Relaxed structures: Cr3Al2B2

Biaxial strain was applied to Cr3Al2B2 in the (001) plane. Positive strain is tensile. Indices refer to the conventional cell of the ordered crystal (Cmmm). The atoms and the rest of the lattice relaxed, so that the only stress is the imposed one.

Cr3Al2B2 (Cmmm), -1% biaxial strain in the (001) plane, spin-polarized, not the ground state, relaxed in r2SCAN (VASP):
{"group": "Cmmm", "cell": {"a": 2.904, "b": 16.946, "c": 2.969}, "sites": [["Al", "4j", 0, 0.4111, 0.5], ["B", "4j", 0, 0.2788, 0.5], ["Cr", "2a", 0, 0, 0], ["Cr", "4i", 0, 0.1841, 0]]}

Cr3Al2B2 (Cmmm), -1% biaxial strain in the (001) plane, spin-polarized, not the ground state, relaxed in PBEsol (VASP):
{"group": "Cmmm", "cell": {"a": 2.88, "b": 17.038, "c": 2.93}, "sites": [["Al", "4j", 0, 0.4107, 0.5], ["B", "4j", 0, 0.2785, 0.5], ["Cr", "2a", 0, 0, 0], ["Cr", "4i", 0, 0.1846, 0]]}

Cr3Al2B2 (Cmmm), +1% biaxial strain in the (001) plane, spin-polarized, not the ground state, relaxed in r2SCAN (VASP):
{"group": "Cmmm", "cell": {"a": 2.963, "b": 17.288, "c": 2.936}, "sites": [["Al", "4j", 0, 0.4099, 0.5], ["B", "4j", 0, 0.2783, 0.5], ["Cr", "2a", 0, 0, 0], ["Cr", "4i", 0, 0.1849, 0]]}

Cr3Al2B2 (Cmmm), +1% biaxial strain in the (001) plane, spin-polarized, not the ground state, relaxed in PBEsol (VASP):
{"group": "Cmmm", "cell": {"a": 2.938, "b": 17.382, "c": 2.894}, "sites": [["Al", "4j", 0, 0.4099, 0.5], ["B", "4j", 0, 0.278, 0.5], ["Cr", "2a", 0, 0, 0], ["Cr", "4i", 0, 0.1855, 0]]}

Cr3Al2B2 (Cmmm), +2% biaxial strain in the (001) plane, spin-polarized, not the ground state, relaxed in r2SCAN (VASP):
{"group": "Cmmm", "cell": {"a": 2.992, "b": 17.46, "c": 2.921}, "sites": [["Al", "4j", 0, 0.4092, 0.5], ["B", "4j", 0, 0.278, 0.5], ["Cr", "2a", 0, 0, 0], ["Cr", "4i", 0, 0.1854, 0]]}

Cr3Al2B2 (Cmmm), +2% biaxial strain in the (001) plane, spin-polarized, not the ground state, relaxed in PBEsol (VASP):
{"group": "Cmmm", "cell": {"a": 2.967, "b": 17.554, "c": 2.878}, "sites": [["Al", "4j", 0, 0.4094, 0.5], ["B", "4j", 0, 0.2778, 0.5], ["Cr", "2a", 0, 0, 0], ["Cr", "4i", 0, 0.1859, 0]]}

Cr3Al2B2 (Cmmm), +2% biaxial strain in the (001) plane, other dimensions held, spin-polarized, not the ground state, relaxed in r2SCAN (VASP):
{"group": "Cmmm", "cell": {"a": 2.992, "b": 17.46, "c": 2.952}, "sites": [["Al", "4j", 0, 0.4092, 0.5], ["B", "4j", 0, 0.278, 0.5], ["Cr", "2a", 0, 0, 0], ["Cr", "4i", 0, 0.1855, 0]]}

Cr3Al2B2 (Cmmm), +2% biaxial strain in the (001) plane, other dimensions held, spin-polarized, not the ground state, relaxed in PBEsol (VASP):
{"group": "Cmmm", "cell": {"a": 2.967, "b": 17.554, "c": 2.911}, "sites": [["Al", "4j", 0, 0.4094, 0.5], ["B", "4j", 0, 0.2777, 0.5], ["Cr", "2a", 0, 0, 0], ["Cr", "4i", 0, 0.1861, 0]]}
